Computed properties of ZrPt4Hg2Au2 (Imm2)

This crystal was modelled from ZrPd4Au4 (I4/mmm; itself a constructed crystal) by replacing Pd by Pt, then replacing 50% of the Au by Hg in an ordered pattern.

Method
The geometry is from r2SCAN (VASP, 450 eV cutoff) under symmetry constraints. Values from PBEsol (VASP) and the machine-learned potential MACE-MPA-0 follow a separate relaxation.

Computing times, on virtual CPUs of a shared Intel Xeon server
Method | k-points | One run
r2SCAN (VASP) | 9×9×9 | not given
r2SCAN (GPAW) | 9×9×9 | 11 min on 8 CPUs
PBEsol (VASP) | 9×9×9 | not given
r2SCAN-L (VASP) | 9×9×9 | not given
MACE-MPA-0 | n/a | under 1 s on 1 CPU
One run is the wall time to compute the 9-atom cell from scratch, at fixed geometry with those k-points, plus any analysis of its bands, orbitals and charges, which differs between methods.

The density of states is a broadened average over interpolated bands, and can be 20% or more from the value at the Fermi level itself.

Structure
The crystal is orthorhombic (Imm2). Its primitive cell in extended XYZ format, in Å:
9
Lattice="-4.2633 2.1696 -4.2548 4.2633 2.1696 4.2548 4.2633 -2.1696 -4.2548" pbc="T T T"
Zr 0 0 -8.418
Pt 2.821 0 -0.028
Pt 5.706 0 -0.028
Pt 0 0 -2.73
Pt 0 0 -5.631
Au 2.861 0 -2.87
Au 1.402 2.17 1.385
Hg 1.478 2.17 -1.476
Hg -1.478 2.17 -1.476

Properties
Formation energy (eV/atom): r2SCAN gives −0.208, PBEsol gives −0.212, MACE-MPA-0 gives −0.214
Volume per atom (Å³): r2SCAN gives 17.49, PBEsol gives 17.00, MACE-MPA-0 gives 17.66
Bulk modulus (GPa): MACE-MPA-0 gives 166
Density of states within 0.4 eV of E_F (states/eV per atom): r2SCAN gives 0.50, PBEsol gives 0.55

It has no band gap in r2SCAN.

Stability
At 0 K, MACE-MPA-0 finds no imaginary vibration in a supercell of 72 atoms.